Relaxed surfaces of GeCo5 (C2/m)

Miller indices refer to the conventional cell with roughly a = 4.4 Å, b = 7.5 Å, c = 8.4 Å, beta = 100.6°. A slab's termination, or an adsorbate's site, needn't be the most stable one. Unless it was free, the lattice is the bulk crystal's, which may come from another functional.

A (001) slab (20 Co and 4 Ge atoms, net moment 30.8 μB), relaxed in RPBE:
24
Lattice="4.3864 0 0 -2.1728 3.8104 0 0 0 28.6068" pbc="T T F"
Ge 0.433 0.746 6.862
Co 2.633 2.017 7.103
Co 0.448 3.286 7.103
Co 3.343 0.744 9.128
Co 1.178 2.027 9.127
Co -1.01 3.273 9.128
Co 1.926 0.735 11.119
Co -0.315 2.037 11.119
Co 1.886 3.246 11.133
Ge 0.43 0.74 13.159
Co 2.61 1.992 13.242
Co 0.437 3.254 13.242
Co 1.776 0.556 15.365
Co -0.397 1.818 15.365
Ge 1.783 3.07 15.447
Co 0.328 0.564 17.474
Co 2.529 1.773 17.488
Co 0.288 3.075 17.488
Co 3.224 0.538 19.479
Co 1.036 1.783 19.479
Co -1.13 3.067 19.479
Co 1.766 0.524 21.504
Co -0.419 1.794 21.504
Ge 1.78 3.065 21.745

A (001) slab with O added as an adsorbate (60 Co, 12 Ge and 1 O atoms, net moment 92.6 μB), relaxed in RPBE with the first 36 atoms held:
73
Lattice="-6.5592 3.8104 0 -0.0407 -7.6208 0 0 0 28.6068" pbc="T T F"
Ge -6.167 -3.065 5.612
Ge -1.78 -3.065 5.612
Ge -3.953 0.746 5.612
Co -1.794 -5.604 5.853
Co -3.98 -4.335 5.853
Co -3.967 -1.794 5.853
Co -6.152 -0.524 5.853
Co -1.766 -0.524 5.853
Co -6.14 2.017 5.853
Co -1.084 -6.877 7.878
Co -3.249 -5.593 7.877
Co -5.437 -4.348 7.878
Co -1.051 -4.348 7.878
Co -3.257 -3.067 7.878
Co -5.422 -1.783 7.877
Co -1.036 -1.783 7.877
Co -3.224 -0.538 7.878
Co -5.429 0.744 7.878
Co -0.356 -5.584 9.869
Co -2.541 -4.374 9.883
Co -4.674 -3.075 9.869
Co -0.288 -3.075 9.869
Co -2.529 -1.773 9.869
Co -4.714 -0.564 9.883
Co -0.328 -0.564 9.883
Co -2.461 0.735 9.869
Co -4.702 2.037 9.869
Ge -6.17 -3.07 11.909
Ge -1.783 -3.07 11.909
Ge -3.956 0.74 11.909
Co -1.817 -5.629 11.992
Co -3.99 -4.367 11.992
Co -3.99 -1.818 11.992
Co -6.163 -0.556 11.992
Co -1.776 -0.556 11.992
Co -6.163 1.992 11.992
Co -0.436 -5.799 14.106
Co -4.822 -3.251 14.106
Co -0.432 -3.252 14.112
Co -2.611 -1.986 14.112
Co -2.607 0.559 14.105
Co -4.782 1.822 14.105
Ge -2.645 -4.553 14.208
Ge -4.819 -0.745 14.215
Ge -0.431 -0.742 14.215
Co -1.895 -5.855 16.243
Co -4.147 -4.547 16.243
Co -6.275 -3.251 16.205
Co -1.89 -3.253 16.197
Co -4.06 0.563 16.192
Co -4.081 -2.044 16.259
Co -6.314 -0.747 16.259
Co -1.935 -0.741 16.253
Co -6.244 1.763 16.253
Co -1.186 -4.542 18.234
Co -3.358 -3.28 18.234
Co -1.18 -2.031 18.214
Co -3.381 -0.738 18.223
Co -5.526 0.508 18.223
Co -1.141 0.52 18.228
Co -3.346 1.791 18.192
Co -5.542 3.076 18.228
Co -5.572 -2.04 18.256
Co -1.932 -5.835 20.194
Co -4.112 -4.568 20.194
Co -1.958 -0.783 20.228
Co -6.269 1.721 20.228
Co -4.086 -2.015 20.293
Co -6.286 -0.737 20.293
Ge -1.915 -3.296 20.471
Ge -4.056 0.569 20.459
Ge -6.42 -3.5 20.561
O -5.613 -2.111 21.527

A (001) slab with O added as an adsorbate (60 Co, 12 Ge and 1 O atoms, net moment 92.5 μB), relaxed in RPBE with the first 36 atoms held:
73
Lattice="-6.5592 3.8104 0 -0.0407 -7.6208 0 0 0 28.6068" pbc="T T F"
Ge -6.167 -3.065 5.612
Ge -1.78 -3.065 5.612
Ge -3.953 0.746 5.612
Co -1.794 -5.604 5.853
Co -3.98 -4.335 5.853
Co -3.967 -1.794 5.853
Co -6.152 -0.524 5.853
Co -1.766 -0.524 5.853
Co -6.14 2.017 5.853
Co -1.084 -6.877 7.878
Co -3.249 -5.593 7.877
Co -5.437 -4.348 7.878
Co -1.051 -4.348 7.878
Co -3.257 -3.067 7.878
Co -5.422 -1.783 7.877
Co -1.036 -1.783 7.877
Co -3.224 -0.538 7.878
Co -5.429 0.744 7.878
Co -0.356 -5.584 9.869
Co -2.541 -4.374 9.883
Co -4.674 -3.075 9.869
Co -0.288 -3.075 9.869
Co -2.529 -1.773 9.869
Co -4.714 -0.564 9.883
Co -0.328 -0.564 9.883
Co -2.461 0.735 9.869
Co -4.702 2.037 9.869
Ge -6.17 -3.07 11.909
Ge -1.783 -3.07 11.909
Ge -3.956 0.74 11.909
Co -1.817 -5.629 11.992
Co -3.99 -4.367 11.992
Co -3.99 -1.818 11.992
Co -6.163 -0.556 11.992
Co -1.776 -0.556 11.992
Co -6.163 1.992 11.992
Co -0.428 -5.789 14.108
Co -4.817 -3.24 14.108
Co -0.426 -3.244 14.108
Co -2.607 -1.977 14.108
Co -2.603 0.567 14.107
Co -4.777 1.83 14.107
Ge -2.639 -4.543 14.204
Ge -4.812 -0.733 14.216
Ge -0.427 -0.736 14.219
Co -1.887 -5.834 16.237
Co -4.133 -4.529 16.237
Co -6.266 -3.235 16.204
Co -1.879 -3.235 16.193
Co -4.052 0.575 16.211
Co -4.068 -2.025 16.262
Co -6.303 -0.727 16.262
Co -1.936 -0.727 16.253
Co -6.232 1.769 16.253
Co -1.177 -4.527 18.22
Co -3.35 -3.264 18.22
Co -5.563 -2.026 18.248
Co -1.17 -2.014 18.206
Co -1.142 0.532 18.21
Co -3.331 1.817 18.188
Co -5.531 3.082 18.21
Co -3.383 -0.718 18.267
Co -5.507 0.516 18.267
Co -1.894 -5.79 20.22
Co -4.091 -4.513 20.22
Co -1.901 -0.732 20.198
Co -6.253 1.796 20.198
Co -4.136 -2.084 20.313
Co -6.321 -0.815 20.313
Ge -1.891 -3.256 20.434
Ge -6.343 -3.368 20.466
Ge -3.988 0.686 20.518
O -4.788 -0.691 21.516

A (001) slab (60 Co and 12 Ge atoms, net moment 93.1 μB), relaxed in RPBE with the first 36 atoms held:
72
Lattice="-6.5592 3.8104 0 -0.0407 -7.6208 0 0 0 28.6068" pbc="T T F"
Ge -6.167 -3.065 5.612
Ge -1.78 -3.065 5.612
Ge -3.953 0.746 5.612
Co -1.794 -5.604 5.853
Co -3.98 -4.335 5.853
Co -3.967 -1.794 5.853
Co -6.152 -0.524 5.853
Co -1.766 -0.524 5.853
Co -6.14 2.017 5.853
Co -1.084 -6.877 7.878
Co -3.249 -5.593 7.877
Co -5.437 -4.348 7.878
Co -1.051 -4.348 7.878
Co -3.257 -3.067 7.878
Co -5.422 -1.783 7.877
Co -1.036 -1.783 7.877
Co -3.224 -0.538 7.878
Co -5.429 0.744 7.878
Co -0.356 -5.584 9.869
Co -2.541 -4.374 9.883
Co -4.674 -3.075 9.869
Co -0.288 -3.075 9.869
Co -2.529 -1.773 9.869
Co -4.714 -0.564 9.883
Co -0.328 -0.564 9.883
Co -2.461 0.735 9.869
Co -4.702 2.037 9.869
Ge -6.17 -3.07 11.909
Ge -1.783 -3.07 11.909
Ge -3.956 0.74 11.909
Co -1.817 -5.629 11.992
Co -3.99 -4.367 11.992
Co -3.99 -1.818 11.992
Co -6.163 -0.556 11.992
Co -1.776 -0.556 11.992
Co -6.163 1.992 11.992
Co -0.428 -5.784 14.103
Co -4.812 -3.237 14.103
Co -0.426 -3.237 14.103
Co -2.601 -1.973 14.103
Co -2.599 0.573 14.104
Co -4.774 1.836 14.104
Ge -2.637 -4.539 14.211
Ge -4.809 -0.728 14.211
Ge -0.423 -0.728 14.212
Co -1.891 -5.837 16.249
Co -4.134 -4.533 16.249
Co -6.263 -3.23 16.194
Co -1.875 -3.228 16.194
Co -4.063 -2.026 16.25
Co -6.307 -0.722 16.25
Co -4.049 0.58 16.196
Co -1.921 -0.723 16.25
Co -6.236 1.784 16.25
Co -1.187 -4.526 18.221
Co -3.343 -3.273 18.221
Co -5.552 -2.006 18.223
Co -1.166 -2.008 18.226
Co -3.357 -0.713 18.223
Co -5.516 0.541 18.223
Co -1.129 0.539 18.223
Co -3.338 1.804 18.226
Co -5.532 3.096 18.223
Co -1.904 -5.794 20.227
Co -4.09 -4.524 20.227
Co -4.073 -1.985 20.225
Co -6.266 -0.711 20.225
Co -1.876 -0.709 20.235
Co -6.246 1.83 20.235
Ge -6.276 -3.253 20.488
Ge -1.888 -3.25 20.49
Ge -4.062 0.559 20.491
